Relaxed surfaces of GdTaO4 (P2/c)

Miller indices refer to the conventional cell with roughly a = 5.2 Å, b = 5.5 Å, c = 5.4 Å, beta = 96.6°. A slab's termination, or an adsorbate's site, needn't be the most stable one. Unless it was free, the lattice is the bulk crystal's, which may come from another functional.

A (010) slab with OH added as an adsorbate (4 Gd, 1 H, 17 O and 4 Ta atoms, net moment 1 μB), relaxed in r2SCAN with the first 15 atoms held:
26
Lattice="5.167 0 0 -0.6228 5.3189 0 0 0 25.4415" pbc="T T F"
O 1.451 0.264 6.429
O 3.405 2.395 6.429
Gd -0.467 3.989 7.341
Ta 2.428 1.33 7.557
O 3.797 0.065 8.278
O 1.058 2.594 8.278
O 3.442 2.708 9.104
O 0.79 5.27 9.104
Ta 2.116 3.989 9.779
Gd -0.156 1.33 10.161
O 0.946 3.175 10.969
O 3.287 4.804 10.969
O 1.257 0.515 11.973
O 3.599 2.144 11.973
Gd -0.467 3.989 12.78
Ta 2.432 1.321 13.167
O 3.75 0.027 13.843
O 1.102 2.607 13.844
O 0.743 5.245 14.608
O 3.455 2.689 14.697
Ta 2.086 3.97 15.345
Gd -0.13 1.281 15.656
O 1.013 3.037 16.514
O 3.031 5.029 16.522
H 0.198 4.481 17.501
O 0.522 0.092 17.631

A (010) slab with OH added as an adsorbate (4 Gd, 1 H, 17 O and 4 Ta atoms, net moment 1 μB), relaxed in r2SCAN with the first 15 atoms held:
26
Lattice="5.167 0 0 -0.6228 5.3189 0 0 0 25.4415" pbc="T T F"
O 1.451 0.264 6.429
O 3.405 2.395 6.429
Gd -0.467 3.989 7.341
Ta 2.428 1.33 7.557
O 3.797 0.065 8.278
O 1.058 2.594 8.278
O 3.442 2.708 9.104
O 0.79 5.27 9.104
Ta 2.116 3.989 9.779
Gd -0.156 1.33 10.161
O 0.946 3.175 10.969
O 3.287 4.804 10.969
O 1.257 0.515 11.973
O 3.599 2.144 11.973
Gd -0.467 3.989 12.78
Ta 2.416 1.343 13.175
O 3.732 0.052 13.904
O 1.088 2.601 13.902
O 3.503 2.79 14.52
O 0.749 5.301 14.615
Ta 2.128 4.017 15.369
Gd 4.984 1.396 15.595
O 0.49 3.538 16.429
O 3.106 5.011 16.531
O 2.15 2.199 16.59
H 2.115 2.418 17.528

A (010) slab (4 Gd, 16 O and 4 Ta atoms), relaxed in r2SCAN with the first 15 atoms held:
24
Lattice="5.167 0 0 -0.6228 5.3189 0 0 0 25.4415" pbc="T T F"
O 1.451 0.264 6.429
O 3.405 2.395 6.429
Gd -0.467 3.989 7.341
Ta 2.428 1.33 7.557
O 3.797 0.065 8.278
O 1.058 2.594 8.278
O 3.442 2.708 9.104
O 0.79 5.27 9.104
Ta 2.116 3.989 9.779
Gd -0.156 1.33 10.161
O 0.946 3.175 10.969
O 3.287 4.804 10.969
O 1.257 0.515 11.973
O 3.599 2.144 11.973
Gd -0.467 3.989 12.78
Ta 2.426 1.332 13.164
O 3.751 0.05 13.839
O 1.095 2.61 13.838
O 3.481 2.727 14.662
O 0.746 5.259 14.664
Ta 2.117 3.997 15.386
Gd -0.155 1.337 15.6
O 1.138 2.929 16.512
O 3.091 5.063 16.514
